Relaxed structures from a DFT study of H2O adsorbed on AlN(0001), with three F for every four top Al atoms

They can include metastable forms and reference structures, such as a clean host or a free molecule. Learned potentials proposed many of the starting structures, and made any amorphous part.

A slab (Al48F9H11N48O), relaxed in r2SCAN+rVV10 with the first 57 atoms held:
117
Lattice="10.7517 0 0 -5.3759 9.3113 0 0 0 28" pbc="T T F"
H 1.787 0.009 5
H -0.885 1.552 5
H 1.787 3.095 5
H 7.163 3.113 5
H 4.49 4.655 5
H 1.787 6.216 5
H 7.163 6.198 5
H -0.885 7.759 5
H 1.787 9.302 5
N 7.169 0.002 6.022
N 4.48 1.552 6.022
N 9.854 1.552 6.023
N 1.793 3.105 6.023
N 7.169 3.102 6.022
N -0.896 4.656 6.022
N 4.478 4.656 6.023
N -3.583 6.209 6.022
N 1.793 6.206 6.023
N -0.898 7.759 6.023
N 4.48 7.759 6.022
N -3.583 9.309 6.023
Al 3.621 0.064 6.586
Al 0.896 1.552 6.617
Al 6.199 1.552 6.586
Al 3.621 3.04 6.586
Al -1.755 3.167 6.586
Al 0.823 4.655 6.586
Al 6.272 4.656 6.617
Al -1.755 6.144 6.586
Al 3.621 6.271 6.586
Al 0.896 7.759 6.617
Al 6.199 7.759 6.586
Al 3.621 9.248 6.586
N 3.584 0 8.481
N 8.96 0 8.481
N 0.896 1.552 8.481
N 6.272 1.552 8.481
N -1.792 3.104 8.481
N 3.584 3.104 8.481
N 0.896 4.656 8.481
N 6.272 4.656 8.481
N -1.792 6.207 8.481
N 3.584 6.207 8.481
N -4.48 7.759 8.481
N 0.896 7.759 8.481
Al 1.792 0 9.069
Al 7.168 0 9.069
Al -0.896 1.552 9.069
Al 4.48 1.552 9.069
Al 1.792 3.104 9.069
Al 7.168 3.104 9.069
Al -0.896 4.656 9.069
Al 4.48 4.656 9.069
Al -3.584 6.207 9.069
Al 1.792 6.207 9.069
Al -0.896 7.759 9.069
Al 4.48 7.759 9.069
N 4.494 1.539 10.935
N 1.802 3.076 10.919
N -0.926 4.648 10.939
N 4.473 4.672 10.934
N -3.578 6.234 10.919
N -0.868 7.758 10.947
N 1.784 0.015 10.954
N -0.895 1.572 10.998
N 7.164 3.095 10.961
N 1.801 6.205 10.953
N 4.462 7.753 10.976
N 1.793 9.296 10.979
Al 3.602 3.095 11.507
Al 0.89 4.632 11.46
Al 6.273 4.683 11.486
Al -1.79 6.224 11.54
Al 8.961 0.005 11.611
Al 6.266 1.534 11.59
Al 0.904 1.563 11.613
Al 8.938 3.12 11.63
Al 3.574 6.196 11.634
Al 0.91 7.734 11.63
Al 6.263 7.771 11.555
Al -1.784 9.302 11.551
N 0.862 4.553 13.265
N 6.28 4.742 13.306
N 3.632 3.091 13.352
N -1.794 6.238 13.407
N -4.485 7.785 13.423
N -1.785 9.286 13.411
N 8.976 0.021 13.5
N 6.25 1.533 13.496
N 0.94 1.592 13.544
N 0.928 7.679 13.547
N 8.884 3.177 13.61
N 3.567 6.151 13.6
Al 1.889 3.185 13.983
Al 6.991 3.176 14.025
Al 4.56 4.555 14.032
Al -0.839 4.757 13.99
Al -3.578 6.232 13.979
Al -3.555 9.307 14.035
Al 4.426 1.537 14.07
Al 1.688 5.986 14.15
Al -0.895 7.751 14.102
Al 4.488 7.759 14.093
Al 1.802 9.285 14.117
Al -0.898 1.59 14.152
F 5.596 3.541 15.289
F 2.342 4.38 15.301
F 0.065 5.628 15.319
F 3.758 1.579 15.617
F 7.174 6.031 15.643
F 7.147 0.033 15.777
F -0.77 1.732 15.806
F 4.732 7.814 15.762
F -1.201 7.96 15.751
O -3.592 9.018 15.863
H -4.341 8.469 16.181
H -2.731 8.671 16.197
